Relaxed structures from a DFT study of gaseous GaCl2(OCH2CF3); name: dichloro(2,2,2-trifluoroethoxo)gallium

They can include metastable forms and fragments. An ion may have rearranged or come apart. Learned potentials proposed many of the starting structures.

The neutral form of GaCl2(OCH2CF3) (2 C, 2 Cl, 3 F, 1 Ga, 2 H and 1 O atoms, singlet), relaxed in ωB97X-D3(BJ):
11
pbc="F F F"
Ga 0.582 1.474 0.96
Cl -0.081 3.468 0.834
Cl 1.069 0.579 2.818
F -1.52 -0.219 -1.606
C -0.91 -0.752 -0.55
F -1.309 0.001 0.543
F -1.38 -1.984 -0.363
C 0.609 -0.707 -0.641
O 1.043 0.616 -0.546
H 1 -1.349 0.159
H 0.899 -1.127 -1.607

The cation of GaCl2(OCH2CF3) (2 C, 2 Cl, 3 F, 1 Ga, 2 H and 1 O atoms, charge +1, doublet), relaxed in ωB97X-D3(BJ):
11
pbc="F F F"
Ga 1.584 0.772 0.912
Cl 1.62 2.712 0.215
Cl 2.345 -0.599 2.252
F -1.572 1.154 -0.648
C -1.229 0.034 -0.051
F -0.575 0.402 1.139
F -2.284 -0.661 0.286
C -0.227 -0.784 -0.88
O 1.066 -0.38 -0.711
H -0.246 -1.85 -0.562
H -0.483 -0.8 -1.951

The anion of GaCl2(OCH2CF3) (2 C, 2 Cl, 3 F, 1 Ga, 2 H and 1 O atoms, charge -1, doublet), relaxed in ωB97X-D3(BJ):
11
pbc="F F F"
Ga 0.761 0.972 2.195
Cl 0.41 -1.003 3.24
Cl 2.914 0.956 1.502
F -0.702 -1.123 -2.278
C -0.923 -0.078 -1.434
F -0.718 1.043 -2.154
F -2.235 -0.108 -1.127
C -0.023 -0.178 -0.217
O -0.256 0.883 0.635
H 1.008 -0.208 -0.601
H -0.236 -1.156 0.241

The neutral form of GaCl(OCH2CF3) (2 C, 1 Cl, 3 F, 1 Ga, 2 H and 1 O atoms, doublet), relaxed in ωB97X-D3(BJ):
10
pbc="F F F"
Ga 0.214 -0.211 -2.354
Cl 2.341 0.15 -2.208
F 0.399 -1.531 0.228
C -0.305 -0.609 0.938
F 0.276 -0.5 2.141
F -1.532 -1.115 1.116
C -0.318 0.726 0.212
O -0.814 0.573 -1.088
H 0.707 1.115 0.24
H -0.969 1.402 0.774

The cation of GaCl(OCH2CF3) (2 C, 1 Cl, 3 F, 1 Ga, 2 H and 1 O atoms, charge +1, singlet), relaxed in ωB97X-D3(BJ):
10
pbc="F F F"
Ga -0.132 1.368 1.272
Cl -1.08 2.831 2.316
F -0.865 -0.913 -1.855
C -0.528 -0.717 -0.62
F -1.217 0.555 -0.229
F -1.072 -1.601 0.177
C 0.952 -0.457 -0.376
O 1.133 0.256 0.838
H 1.353 0.099 -1.227
H 1.456 -1.422 -0.296

The anion of GaCl(OCH2CF3) (2 C, 1 Cl, 3 F, 1 Ga, 2 H and 1 O atoms, charge -1, singlet), relaxed in ωB97X-D3(BJ):
10
pbc="F F F"
Ga -1.129 -0.094 2.66
Cl -0.959 2.271 2.228
F 0.703 0.181 -2.239
C 0.139 -0.557 -1.241
F -1.173 -0.657 -1.537
F 0.655 -1.801 -1.36
C 0.402 0.076 0.114
O -0.145 -0.673 1.127
H 0.007 1.1 0.059
H 1.5 0.153 0.188
